Relaxed structures from a DFT study of the CsCl-type NiAl(110) / 6.9 Si atoms per nm² / CsCl-type NiAl(110) junction

They can include metastable forms and reference structures, such as a clean host or a free molecule. Learned potentials proposed many of the starting structures, and made any amorphous part.

The stack (Al51Ni51Si4), relaxed in r2SCAN under constraints:
106
Lattice="7.0148 0 0 2.3382 8.267 0 0 0 34" pbc="T T F"
Ni 3.507 0 6.5
Al 5.846 0.827 6.5
Ni 1.169 1.653 6.5
Al 3.507 2.48 6.5
Ni 5.846 3.307 6.5
Al 1.169 4.133 6.5
Ni 3.507 4.96 6.5
Al 5.846 5.787 6.5
Ni 8.184 6.614 6.5
Al 3.507 7.44 6.5
Ni 0 0 8.525
Al 2.338 0.827 8.525
Ni 4.676 1.653 8.525
Al 7.015 2.48 8.525
Ni 2.338 3.307 8.525
Al 4.676 4.133 8.525
Ni 7.015 4.96 8.525
Al 2.338 5.787 8.525
Ni 4.676 6.614 8.525
Al 7.015 7.44 8.525
Ni 3.516 0.01 10.541
Al 5.848 0.831 10.542
Ni 1.174 1.657 10.544
Al 3.51 2.478 10.542
Ni 5.842 3.303 10.53
Al 8.17 4.141 10.542
Ni 3.502 4.951 10.536
Ni 8.191 6.626 10.542
Al 3.526 7.437 10.542
Al 5.846 5.791 10.561
Ni 2.341 3.341 12.538
Ni 2.349 8.239 12.535
Al 2.328 0.841 12.584
Ni 4.681 1.656 12.582
Al 7.039 2.471 12.567
Al 4.679 4.145 12.556
Ni 7.011 4.959 12.602
Al 2.335 5.794 12.559
Ni 4.683 6.627 12.61
Al 7.017 7.435 12.57
Al 5.935 0.861 14.508
Al 3.444 2.455 14.524
Ni 5.83 3.286 14.589
Al 8.119 4.097 14.592
Ni 3.444 4.935 14.595
Al 5.848 5.787 14.638
Al 3.57 7.474 14.598
Ni 3.548 0.008 14.657
Ni 8.227 6.652 14.663
Ni 7.002 0.015 16.505
Si 2.256 0.845 16.505
Ni 4.682 1.589 16.505
Si 7.037 2.487 16.505
Ni 2.294 3.257 16.504
Al 4.679 4.141 16.505
Si 2.372 5.762 16.505
Si 7.021 7.423 16.505
Ni 8.229 6.652 18.346
Ni 3.549 0.009 18.352
Ni 5.832 3.288 18.42
Al 8.121 4.098 18.417
Ni 3.446 4.936 18.414
Al 5.85 5.788 18.371
Al 3.572 7.475 18.411
Al 5.937 0.862 18.501
Al 3.446 2.456 18.485
Al 2.333 0.844 20.426
Ni 4.685 1.659 20.427
Al 7.043 2.474 20.442
Ni 7.015 4.962 20.406
Al 2.339 5.797 20.45
Ni 4.688 6.63 20.4
Al 7.022 7.439 20.439
Ni 2.346 3.344 20.471
Al 4.684 4.149 20.453
Ni 2.353 8.242 20.474
Al 5.854 5.797 22.448
Ni 3.524 0.016 22.468
Al 5.856 0.838 22.467
Ni 1.182 1.663 22.465
Al 3.518 2.485 22.467
Ni 5.85 3.31 22.479
Al 8.178 4.148 22.467
Ni 3.51 4.957 22.473
Ni 8.199 6.632 22.467
Al 3.534 7.443 22.467
Ni 0.011 0.01 24.484
Al 2.349 0.836 24.484
Ni 4.688 1.663 24.484
Al 7.026 2.49 24.484
Ni 2.349 3.316 24.484
Al 4.688 4.143 24.484
Ni 7.026 4.97 24.484
Al 2.349 5.796 24.484
Ni 4.688 6.623 24.484
Al 7.026 7.45 24.484
Ni 3.519 0.01 26.509
Al 5.857 0.836 26.509
Ni 1.18 1.663 26.509
Al 3.519 2.49 26.509
Ni 5.857 3.316 26.509
Al 1.18 4.143 26.509
Ni 3.519 4.97 26.509
Al 5.857 5.796 26.509
Ni 8.195 6.623 26.509
Al 3.519 7.45 26.509

The stack (Al51Ni51Si4), relaxed in r2SCAN under constraints:
106
Lattice="7.0148 0 0 2.3382 8.267 0 0 0 34" pbc="T T F"
Ni 3.507 0 6.5
Al 5.846 0.827 6.5
Ni 1.169 1.653 6.5
Al 3.507 2.48 6.5
Ni 5.846 3.307 6.5
Al 1.169 4.133 6.5
Ni 3.507 4.96 6.5
Al 5.846 5.787 6.5
Ni 8.184 6.614 6.5
Al 3.507 7.44 6.5
Ni 0 0 8.525
Al 2.338 0.827 8.525
Ni 4.676 1.653 8.525
Al 7.015 2.48 8.525
Ni 2.338 3.307 8.525
Al 4.676 4.133 8.525
Ni 7.015 4.96 8.525
Al 2.338 5.787 8.525
Ni 4.676 6.614 8.525
Al 7.015 7.44 8.525
Ni 3.515 0.008 10.537
Al 5.851 0.824 10.541
Ni 1.163 1.653 10.527
Ni 5.847 3.311 10.536
Al 1.181 4.127 10.545
Ni 3.509 4.95 10.544
Al 5.843 5.788 10.539
Al 3.499 2.485 10.55
Ni 8.183 6.606 10.55
Al 3.505 7.438 10.552
Al 2.344 0.815 12.545
Ni 4.659 1.626 12.542
Ni 7.048 4.978 12.534
Ni 7.02 0.035 12.588
Al 6.982 2.506 12.569
Ni 2.33 3.305 12.628
Al 4.688 4.112 12.586
Al 2.349 5.792 12.572
Ni 4.67 6.589 12.565
Al 7.022 7.439 12.572
Ni 1.178 1.656 14.534
Al 5.858 5.732 14.495
Ni 3.524 0.036 14.627
Al 5.882 0.845 14.59
Al 3.556 2.524 14.579
Al 8.145 4.077 14.612
Al 3.493 7.464 14.572
Ni 3.49 4.99 14.686
Ni 8.192 6.543 14.673
Si 7.067 2.426 16.443
Si 4.713 4.079 16.441
Al 2.278 0.88 16.521
Ni 4.729 1.679 16.522
Ni 6.946 4.948 16.532
Ni 4.729 6.536 16.484
Si 7.018 7.44 16.479
Si 2.375 5.843 16.557
Ni 5.866 3.266 18.325
Al 5.89 0.768 18.424
Al 1.247 4.11 18.411
Ni 8.138 6.558 18.357
Al 3.495 7.395 18.422
Ni 5.893 8.213 18.373
Ni 1.137 1.688 18.455
Al 3.5 2.5 18.451
Al 5.756 5.731 18.514
Al 2.35 0.792 20.443
Ni 4.681 1.631 20.429
Ni 2.315 3.259 20.443
Al 4.663 4.107 20.427
Ni 7.029 4.93 20.412
Al 2.357 5.745 20.422
Ni 2.353 8.226 20.41
Al 6.992 2.456 20.463
Ni 4.677 6.603 20.486
Al 7.023 7.413 20.453
Al 5.849 0.794 22.454
Ni 1.181 1.636 22.472
Al 3.513 2.442 22.461
Ni 5.843 3.277 22.479
Al 1.165 4.109 22.462
Ni 3.501 4.916 22.459
Al 5.853 5.745 22.465
Ni 8.193 6.589 22.475
Al 3.498 7.412 22.471
Ni 5.835 8.216 22.475
Al 2.34 0.793 24.484
Ni 4.678 1.62 24.484
Al 7.016 2.447 24.484
Ni 2.34 3.273 24.484
Al 4.678 4.1 24.484
Ni 7.016 4.927 24.484
Al 2.34 5.754 24.484
Ni 4.678 6.58 24.484
Al 7.016 7.407 24.484
Ni 2.34 8.234 24.484
Al 5.847 0.793 26.509
Ni 1.171 1.62 26.509
Al 3.509 2.447 26.509
Ni 5.847 3.273 26.509
Al 1.171 4.1 26.509
Ni 3.509 4.927 26.509
Al 5.847 5.754 26.509
Ni 8.185 6.58 26.509
Al 3.509 7.407 26.509
Ni 5.847 8.234 26.509

The stack (Al51Ni51Si4), relaxed in r2SCAN under constraints:
106
Lattice="7.0148 0 0 2.3382 8.267 0 0 0 34" pbc="T T F"
Ni 3.507 0 6.5
Al 5.846 0.827 6.5
Ni 1.169 1.653 6.5
Al 3.507 2.48 6.5
Ni 5.846 3.307 6.5
Al 1.169 4.133 6.5
Ni 3.507 4.96 6.5
Al 5.846 5.787 6.5
Ni 8.184 6.614 6.5
Al 3.507 7.44 6.5
Ni 0 0 8.525
Al 2.338 0.827 8.525
Ni 4.676 1.653 8.525
Al 7.015 2.48 8.525
Ni 2.338 3.307 8.525
Al 4.676 4.133 8.525
Ni 7.015 4.96 8.525
Al 2.338 5.787 8.525
Ni 4.676 6.614 8.525
Al 7.015 7.44 8.525
Ni 1.178 1.652 10.533
Al 3.503 2.483 10.541
Ni 5.841 3.3 10.538
Al 1.171 4.131 10.55
Ni 3.511 4.967 10.539
Ni 8.177 6.622 10.525
Ni 5.845 8.261 10.545
Al 5.858 0.819 10.553
Al 5.843 5.788 10.551
Al 3.501 7.446 10.553
Ni 4.691 1.676 12.537
Al 7.013 2.484 12.549
Al 2.325 5.784 12.53
Ni 0.023 0.002 12.639
Al 2.363 0.806 12.58
Ni 2.344 3.281 12.6
Al 4.68 4.135 12.565
Ni 7.017 4.974 12.567
Ni 4.637 6.605 12.586
Al 6.997 7.458 12.587
Al 5.82 5.808 14.535
Al 5.807 0.784 14.569
Ni 1.146 1.659 14.59
Al 3.489 2.476 14.564
Ni 5.859 3.26 14.65
Al 1.183 4.101 14.561
Ni 3.472 5.038 14.602
Ni 8.209 6.559 14.573
Al 3.555 7.487 14.685
Si 2.343 0.958 16.44
Al 6.994 7.501 16.419
Ni 4.677 1.752 16.497
Si 7.056 2.451 16.498
Si 4.602 4.215 16.461
Ni 6.974 4.943 16.465
Si 2.282 5.718 16.482
Ni 3.462 0.099 18.33
Ni 5.808 3.35 18.298
Al 3.48 7.478 18.288
Al 5.85 0.826 18.391
Ni 1.169 1.658 18.359
Al 3.462 2.564 18.399
Al 8.173 4.121 18.392
Ni 3.474 5.025 18.352
Al 5.8 5.86 18.375
Ni 8.18 6.585 18.374
Ni 4.635 6.652 20.34
Ni 7.008 0.031 20.354
Al 2.319 0.856 20.416
Ni 4.647 1.685 20.384
Al 6.98 2.512 20.4
Ni 2.311 3.34 20.378
Al 4.658 4.171 20.402
Ni 6.988 4.994 20.379
Al 2.31 5.82 20.422
Al 6.987 7.475 20.39
Ni 3.481 0.022 22.433
Al 5.822 0.858 22.403
Ni 1.142 1.686 22.43
Al 3.48 2.509 22.412
Ni 5.819 3.34 22.425
Al 8.153 4.166 22.412
Ni 3.474 4.984 22.432
Al 5.813 5.82 22.4
Ni 8.157 6.656 22.436
Al 3.482 7.47 22.405
Ni 6.986 0.03 24.435
Al 2.309 0.856 24.435
Ni 4.648 1.683 24.435
Al 6.986 2.51 24.435
Ni 2.309 3.337 24.435
Al 4.648 4.163 24.435
Ni 6.986 4.99 24.435
Al 2.309 5.817 24.435
Ni 4.648 6.643 24.435
Al 6.986 7.47 24.435
Ni 3.478 0.03 26.46
Al 5.817 0.856 26.46
Ni 1.14 1.683 26.46
Al 3.478 2.51 26.46
Ni 5.817 3.337 26.46
Al 8.155 4.163 26.46
Ni 3.478 4.99 26.46
Al 5.817 5.817 26.46
Ni 8.155 6.643 26.46
Al 3.478 7.47 26.46

The stack (Al51Ni51Si4), relaxed in r2SCAN under constraints:
106
Lattice="7.0148 0 0 2.3382 8.267 0 0 0 34" pbc="T T F"
Ni 3.507 0 6.5
Al 5.846 0.827 6.5
Ni 1.169 1.653 6.5
Al 3.507 2.48 6.5
Ni 5.846 3.307 6.5
Al 1.169 4.133 6.5
Ni 3.507 4.96 6.5
Al 5.846 5.787 6.5
Ni 8.184 6.614 6.5
Al 3.507 7.44 6.5
Ni 0 0 8.525
Al 2.338 0.827 8.525
Ni 4.676 1.653 8.525
Al 7.015 2.48 8.525
Ni 2.338 3.307 8.525
Al 4.676 4.133 8.525
Ni 7.015 4.96 8.525
Al 2.338 5.787 8.525
Ni 4.676 6.614 8.525
Al 7.015 7.44 8.525
Ni 3.509 0.004 10.522
Al 5.844 0.83 10.546
Ni 1.165 1.645 10.52
Ni 5.845 3.318 10.525
Ni 3.509 4.952 10.541
Ni 8.192 6.618 10.534
Al 3.51 7.436 10.548
Al 3.502 2.485 10.559
Al 1.173 4.135 10.557
Al 5.853 5.786 10.555
Al 2.348 0.829 12.547
Al 7.004 2.491 12.529
Al 7.013 7.443 12.546
Ni 0.001 0.001 12.578
Ni 4.677 1.661 12.576
Ni 2.325 3.318 12.62
Al 4.675 4.136 12.581
Ni 7.038 4.963 12.609
Al 2.355 5.783 12.569
Ni 4.683 6.606 12.572
Ni 1.138 1.695 14.531
Al 5.864 0.789 14.566
Al 3.483 2.502 14.581
Ni 5.871 3.27 14.638
Al 5.882 5.753 14.566
Ni 8.186 6.607 14.603
Al 3.494 7.479 14.556
Ni 5.857 8.252 14.618
Al 1.174 4.14 14.679
Ni 3.499 4.982 14.726
Al 2.268 0.869 16.5
Ni 4.711 1.676 16.494
Si 7.036 2.335 16.48
Si 4.787 4.148 16.5
Si 2.312 5.91 16.526
Ni 4.667 6.567 16.471
Si 7.038 7.423 16.469
Ni 5.853 3.243 18.344
Al 1.208 4.154 18.286
Al 5.868 0.769 18.406
Ni 1.126 1.725 18.433
Al 3.484 2.481 18.417
Al 5.797 5.7 18.396
Ni 8.149 6.593 18.377
Al 3.496 7.41 18.406
Ni 5.879 8.162 18.351
Ni 7.026 4.936 20.325
Al 2.344 0.797 20.404
Ni 4.674 1.644 20.393
Al 6.988 2.46 20.442
Ni 2.299 3.275 20.377
Al 4.655 4.118 20.387
Al 2.358 5.743 20.385
Ni 4.691 6.598 20.43
Al 7.015 7.417 20.428
Ni 2.344 8.22 20.373
Al 5.842 0.799 22.419
Ni 1.169 1.631 22.432
Al 3.5 2.452 22.416
Ni 5.835 3.286 22.445
Al 8.172 4.112 22.413
Ni 3.498 4.924 22.419
Al 5.854 5.75 22.418
Ni 8.19 6.588 22.438
Al 3.499 7.413 22.427
Ni 5.835 8.229 22.436
Al 2.333 0.798 24.444
Ni 4.672 1.624 24.444
Al 7.01 2.451 24.444
Ni 2.333 3.278 24.444
Al 4.672 4.105 24.444
Ni 7.01 4.931 24.444
Al 2.333 5.758 24.444
Ni 4.672 6.585 24.444
Al 7.01 7.411 24.444
Ni 2.333 8.238 24.444
Al 5.841 0.798 26.469
Ni 1.164 1.624 26.469
Al 3.503 2.451 26.469
Ni 5.841 3.278 26.469
Al 1.164 4.105 26.469
Ni 3.503 4.931 26.469
Al 5.841 5.758 26.469
Ni 8.179 6.585 26.469
Al 3.503 7.411 26.469
Ni 5.841 8.238 26.469

The stack (Al52Ni52Si4), relaxed in r2SCAN under constraints:
108
Lattice="7.0148 0 0 2.3382 8.267 0 0 0 34" pbc="T T F"
Ni 3.507 0 6.5
Al 5.846 0.827 6.5
Ni 1.169 1.653 6.5
Al 3.507 2.48 6.5
Ni 5.846 3.307 6.5
Al 1.169 4.133 6.5
Ni 3.507 4.96 6.5
Al 5.846 5.787 6.5
Ni 8.184 6.614 6.5
Al 3.507 7.44 6.5
Ni 0 0 8.525
Al 2.338 0.827 8.525
Ni 4.676 1.653 8.525
Al 7.015 2.48 8.525
Ni 2.338 3.307 8.525
Al 4.676 4.133 8.525
Ni 7.015 4.96 8.525
Al 2.338 5.787 8.525
Ni 4.676 6.614 8.525
Al 7.015 7.44 8.525
Al 5.837 0.828 10.54
Ni 1.164 1.653 10.542
Al 3.502 2.481 10.544
Ni 5.851 3.305 10.537
Al 1.174 4.131 10.549
Ni 3.508 4.956 10.536
Al 5.856 5.779 10.537
Ni 8.187 6.615 10.538
Al 3.51 7.439 10.539
Ni 5.844 8.261 10.544
Ni 7.008 0.011 12.538
Ni 4.652 1.659 12.549
Ni 4.695 6.584 12.529
Al 2.336 0.836 12.573
Al 7.024 2.476 12.582
Ni 2.351 3.315 12.586
Al 4.687 4.127 12.574
Ni 7.019 4.944 12.567
Al 2.326 5.789 12.564
Al 7.014 7.428 12.591
Al 3.542 7.419 14.445
Al 5.801 0.826 14.488
Al 3.503 2.516 14.614
Al 1.201 4.118 14.585
Ni 3.508 4.995 14.629
Al 5.867 5.797 14.568
Ni 3.464 0.058 14.675
Ni 5.862 3.285 14.654
Ni 8.24 6.619 14.737
Ni 1.173 1.603 14.789
Si 7.076 2.661 16.542
Si 2.49 0.888 16.647
Ni 4.822 1.612 16.633
Al 4.662 4.13 16.601
Ni 7.087 5.002 16.583
Si 2.36 5.587 16.584
Ni 4.558 6.662 16.562
Al 2.368 8.262 16.629
Al 6.863 7.439 16.679
Ni 1.059 1.561 18.406
Al 3.484 2.44 18.535
Ni 5.909 3.14 18.505
Ni 3.482 4.987 18.542
Ni 8.298 6.655 18.479
Al 1.202 4.099 18.562
Al 5.879 5.73 18.597
Si 5.712 0.768 18.692
Al 3.729 7.413 18.686
Ni 0.005 0 20.489
Ni 2.374 3.266 20.535
Al 2.373 0.796 20.578
Ni 4.703 1.62 20.564
Al 7.059 2.458 20.588
Al 4.712 4.085 20.565
Ni 7.05 4.926 20.581
Al 2.356 5.761 20.597
Ni 4.724 6.532 20.636
Al 7.017 7.398 20.553
Al 5.878 0.782 22.593
Ni 1.2 1.62 22.603
Al 3.531 2.448 22.597
Ni 5.869 3.249 22.598
Al 1.207 4.096 22.595
Ni 3.55 4.938 22.598
Al 5.889 5.735 22.619
Ni 8.209 6.582 22.61
Al 3.525 7.415 22.594
Ni 5.874 8.225 22.591
Al 2.37 0.788 24.618
Ni 4.708 1.615 24.618
Al 7.046 2.442 24.618
Ni 2.37 3.269 24.618
Al 4.708 4.095 24.618
Ni 7.046 4.922 24.618
Al 2.37 5.749 24.618
Ni 4.708 6.575 24.618
Al 7.046 7.402 24.618
Ni 2.37 8.229 24.618
Al 5.877 0.788 26.643
Ni 1.2 1.615 26.643
Al 3.539 2.442 26.643
Ni 5.877 3.269 26.643
Al 1.2 4.095 26.643
Ni 3.539 4.922 26.643
Al 5.877 5.749 26.643
Ni 8.215 6.575 26.643
Al 3.539 7.402 26.643
Ni 5.877 8.229 26.643

The stack (Al50Ni50Si4), relaxed in r2SCAN under constraints:
104
Lattice="7.0148 0 0 2.3382 8.267 0 0 0 34" pbc="T T F"
Ni 3.507 0 6.5
Al 5.846 0.827 6.5
Ni 1.169 1.653 6.5
Al 3.507 2.48 6.5
Ni 5.846 3.307 6.5
Al 1.169 4.133 6.5
Ni 3.507 4.96 6.5
Al 5.846 5.787 6.5
Ni 8.184 6.614 6.5
Al 3.507 7.44 6.5
Ni 0 0 8.525
Al 2.338 0.827 8.525
Ni 4.676 1.653 8.525
Al 7.015 2.48 8.525
Ni 2.338 3.307 8.525
Al 4.676 4.133 8.525
Ni 7.015 4.96 8.525
Al 2.338 5.787 8.525
Ni 4.676 6.614 8.525
Al 7.015 7.44 8.525
Al 5.855 0.818 10.547
Ni 1.178 1.653 10.547
Al 3.506 2.479 10.532
Ni 5.834 3.304 10.545
Al 8.171 4.139 10.545
Al 5.858 5.778 10.541
Ni 8.185 6.612 10.54
Al 3.494 7.447 10.537
Ni 3.507 4.966 10.552
Ni 5.845 8.261 10.556
Ni 4.693 1.679 12.535
Al 7.018 2.467 12.538
Ni 2.309 3.273 12.531
Ni 4.673 6.622 12.498
Al 2.348 0.806 12.597
Al 4.656 4.156 12.594
Ni 7.014 4.974 12.62
Al 2.357 5.759 12.589
Al 6.994 7.459 12.585
Ni 2.339 8.232 12.619
Al 3.481 2.48 14.497
Al 5.815 0.76 14.598
Ni 1.132 1.717 14.635
Ni 5.876 3.202 14.554
Al 1.195 4.188 14.595
Al 5.821 5.821 14.557
Ni 8.182 6.615 14.588
Al 3.53 7.427 14.583
Al 4.652 4.181 16.378
Si 2.339 5.766 16.415
Si 2.356 0.777 16.461
Ni 4.597 1.653 16.46
Si 6.976 2.601 16.502
Ni 2.306 3.238 16.502
Ni 4.704 6.672 16.481
Si 6.985 7.45 16.469
Al 5.809 0.76 18.329
Ni 1.128 1.728 18.307
Ni 3.483 5.043 18.308
Al 5.919 5.748 18.331
Ni 8.232 6.612 18.306
Al 3.481 2.472 18.44
Ni 5.793 3.217 18.37
Al 3.537 7.533 18.352
Ni 7.012 0.024 20.323
Al 2.347 0.834 20.333
Ni 2.308 3.329 20.34
Al 4.658 4.151 20.347
Ni 7.003 4.969 20.321
Al 2.309 5.783 20.337
Al 6.987 7.445 20.312
Ni 4.698 1.665 20.387
Al 7.019 2.514 20.351
Ni 4.646 6.605 20.365
Ni 3.508 0.017 22.358
Al 5.846 0.832 22.372
Ni 1.158 1.656 22.369
Al 3.485 2.499 22.361
Ni 5.829 3.317 22.369
Al 8.169 4.147 22.359
Ni 3.497 4.978 22.367
Al 5.845 5.795 22.356
Ni 8.171 6.625 22.373
Al 3.494 7.453 22.362
Ni 7.004 0.011 24.384
Al 2.327 0.838 24.384
Ni 4.665 1.664 24.384
Al 7.004 2.491 24.384
Ni 2.327 3.318 24.384
Al 4.665 4.144 24.384
Ni 7.004 4.971 24.384
Al 2.327 5.798 24.384
Ni 4.665 6.625 24.384
Al 7.004 7.451 24.384
Ni 3.496 0.011 26.409
Al 5.835 0.838 26.409
Ni 1.158 1.664 26.409
Al 3.496 2.491 26.409
Ni 5.835 3.318 26.409
Al 8.173 4.144 26.409
Ni 3.496 4.971 26.409
Al 5.835 5.798 26.409
Ni 8.173 6.625 26.409
Al 3.496 7.451 26.409

One of the parted halves (Al27Ni26Si3), relaxed in r2SCAN with the first 20 atoms held:
56
Lattice="7.0148 0 0 2.3382 8.267 0 0 0 34" pbc="T T F"
Ni 3.507 0 6.5
Al 5.846 0.827 6.5
Ni 1.169 1.653 6.5
Al 3.507 2.48 6.5
Ni 5.846 3.307 6.5
Al 1.169 4.133 6.5
Ni 3.507 4.96 6.5
Al 5.846 5.787 6.5
Ni 8.184 6.614 6.5
Al 3.507 7.44 6.5
Ni 0 0 8.525
Al 2.338 0.827 8.525
Ni 4.676 1.653 8.525
Al 7.015 2.48 8.525
Ni 2.338 3.307 8.525
Al 4.676 4.133 8.525
Ni 7.015 4.96 8.525
Al 2.338 5.787 8.525
Ni 4.676 6.614 8.525
Al 7.015 7.44 8.525
Al 5.857 0.817 10.541
Ni 1.185 1.654 10.537
Al 3.508 2.481 10.522
Ni 5.832 3.311 10.547
Al 8.174 4.144 10.538
Al 5.859 5.782 10.538
Al 3.495 7.448 10.535
Ni 3.506 4.969 10.566
Ni 8.18 6.616 10.577
Ni 5.854 8.258 10.569
Ni 4.706 1.694 12.516
Al 7.022 2.473 12.515
Ni 2.313 3.271 12.52
Ni 4.677 6.624 12.503
Al 2.361 0.808 12.583
Al 4.649 4.166 12.594
Ni 7.012 4.978 12.607
Al 2.362 5.756 12.608
Al 6.991 7.47 12.638
Ni 2.347 8.238 12.609
Ni 1.139 1.704 14.546
Al 3.503 2.466 14.503
Ni 5.885 3.262 14.5
Al 5.841 0.805 14.601
Al 8.184 4.158 14.608
Al 5.8 5.781 14.608
Ni 8.216 6.592 14.593
Al 3.547 7.467 14.579
Si 2.484 5.629 16.27
Al 6.87 7.553 16.344
Si 2.456 0.808 16.379
Si 6.952 2.487 16.448
Al 4.601 4.188 16.45
Ni 4.664 1.764 16.45
Ni 2.257 3.156 16.473
Ni 4.582 6.677 16.478

One of the parted halves (Al24Ni25Si), relaxed in r2SCAN with the first 20 atoms held:
50
Lattice="7.0148 0 0 2.3382 8.267 0 0 0 34" pbc="T T F"
Ni 6.998 0.007 24.459
Al 2.321 0.833 24.459
Ni 4.66 1.66 24.459
Al 6.998 2.487 24.459
Ni 2.321 3.313 24.459
Al 4.66 4.14 24.459
Ni 6.998 4.967 24.459
Al 2.321 5.793 24.459
Ni 4.66 6.62 24.459
Al 6.998 7.447 24.459
Ni 3.49 0.007 26.484
Al 5.829 0.833 26.484
Ni 1.152 1.66 26.484
Al 3.49 2.487 26.484
Ni 5.829 3.313 26.484
Al 8.167 4.14 26.484
Ni 3.49 4.967 26.484
Al 5.829 5.793 26.484
Ni 8.167 6.62 26.484
Al 3.49 7.447 26.484
Al 5.836 0.807 18.331
Al 3.533 2.483 18.341
Al 5.786 5.797 18.339
Al 3.484 7.471 18.33
Ni 3.49 0.006 18.49
Ni 1.15 1.746 18.49
Ni 5.925 3.322 18.487
Si 8.169 4.139 18.453
Ni 3.395 4.958 18.486
Ni 8.169 6.531 18.489
Ni 6.997 0.005 20.44
Al 2.322 0.839 20.399
Ni 4.674 1.651 20.441
Al 6.997 2.476 20.44
Ni 2.315 3.32 20.422
Al 4.659 4.139 20.382
Ni 7.003 4.954 20.419
Al 2.32 5.8 20.44
Ni 4.643 6.625 20.439
Al 6.996 7.439 20.398
Ni 3.489 0.005 22.438
Al 5.828 0.829 22.448
Ni 1.159 1.659 22.444
Al 3.491 2.486 22.437
Ni 5.823 3.315 22.436
Al 8.166 4.139 22.447
Ni 3.496 4.963 22.435
Al 5.827 5.792 22.436
Ni 8.158 6.617 22.442
Al 3.489 7.447 22.448

One of the parted halves (Al27Ni26Si3), relaxed in r2SCAN with the first 20 atoms held:
56
Lattice="7.0148 0 0 2.3382 8.267 0 0 0 34" pbc="T T F"
Ni 3.507 0 6.5
Al 5.846 0.827 6.5
Ni 1.169 1.653 6.5
Al 3.507 2.48 6.5
Ni 5.846 3.307 6.5
Al 1.169 4.133 6.5
Ni 3.507 4.96 6.5
Al 5.846 5.787 6.5
Ni 8.184 6.614 6.5
Al 3.507 7.44 6.5
Ni 0 0 8.525
Al 2.338 0.827 8.525
Ni 4.676 1.653 8.525
Al 7.015 2.48 8.525
Ni 2.338 3.307 8.525
Al 4.676 4.133 8.525
Ni 7.015 4.96 8.525
Al 2.338 5.787 8.525
Ni 4.676 6.614 8.525
Al 7.015 7.44 8.525
Al 5.857 0.818 10.541
Ni 1.185 1.655 10.537
Al 3.509 2.481 10.522
Ni 5.832 3.311 10.547
Al 8.174 4.144 10.538
Al 5.859 5.782 10.538
Al 3.495 7.449 10.535
Ni 3.506 4.969 10.566
Ni 8.18 6.616 10.577
Ni 5.854 8.258 10.569
Ni 4.707 1.696 12.516
Al 7.022 2.475 12.515
Ni 2.313 3.272 12.52
Ni 4.678 6.625 12.502
Al 2.362 0.809 12.583
Al 4.649 4.168 12.594
Ni 7.013 4.979 12.607
Al 2.362 5.757 12.608
Al 6.992 7.472 12.638
Ni 2.348 8.239 12.609
Ni 1.139 1.706 14.545
Al 3.504 2.468 14.503
Ni 5.885 3.264 14.5
Al 5.841 0.807 14.601
Al 8.185 4.16 14.608
Al 5.8 5.783 14.607
Ni 8.217 6.594 14.593
Al 3.547 7.468 14.579
Si 2.484 5.631 16.269
Al 6.871 7.554 16.343
Si 2.456 0.81 16.379
Si 6.953 2.487 16.447
Al 4.601 4.189 16.45
Ni 4.664 1.766 16.451
Ni 2.259 3.158 16.472
Ni 4.581 6.679 16.479

One of the parted halves (Al24Ni25Si), relaxed in r2SCAN with the first 20 atoms held:
50
Lattice="7.0148 0 0 2.3382 8.267 0 0 0 34" pbc="T T F"
Ni 6.998 0.007 24.459
Al 2.321 0.833 24.459
Ni 4.66 1.66 24.459
Al 6.998 2.487 24.459
Ni 2.321 3.313 24.459
Al 4.66 4.14 24.459
Ni 6.998 4.967 24.459
Al 2.321 5.793 24.459
Ni 4.66 6.62 24.459
Al 6.998 7.447 24.459
Ni 3.49 0.007 26.484
Al 5.829 0.833 26.484
Ni 1.152 1.66 26.484
Al 3.49 2.487 26.484
Ni 5.829 3.313 26.484
Al 8.167 4.14 26.484
Ni 3.49 4.967 26.484
Al 5.829 5.793 26.484
Ni 8.167 6.62 26.484
Al 3.49 7.447 26.484
Al 5.821 0.856 18.331
Al 3.496 2.461 18.33
Al 1.193 4.134 18.341
Al 3.447 7.45 18.342
Ni 1.151 1.658 18.492
Ni 5.823 3.401 18.49
Ni 3.585 4.975 18.488
Si 5.827 5.791 18.451
Ni 8.07 6.609 18.488
Ni 5.832 8.182 18.49
Ni 6.983 0.013 20.44
Al 2.32 0.826 20.399
Ni 4.659 1.659 20.44
Al 6.998 2.493 20.399
Ni 2.335 3.306 20.44
Al 4.659 4.13 20.441
Ni 6.991 4.976 20.421
Al 2.321 5.793 20.383
Ni 4.666 6.609 20.421
Al 6.997 7.455 20.441
Ni 3.481 0.007 22.444
Al 5.828 0.835 22.448
Ni 1.152 1.66 22.438
Al 3.491 2.485 22.448
Ni 5.838 3.313 22.444
Al 8.168 4.14 22.437
Ni 3.486 4.97 22.436
Al 5.829 5.793 22.448
Ni 8.171 6.616 22.436
Al 3.489 7.446 22.437
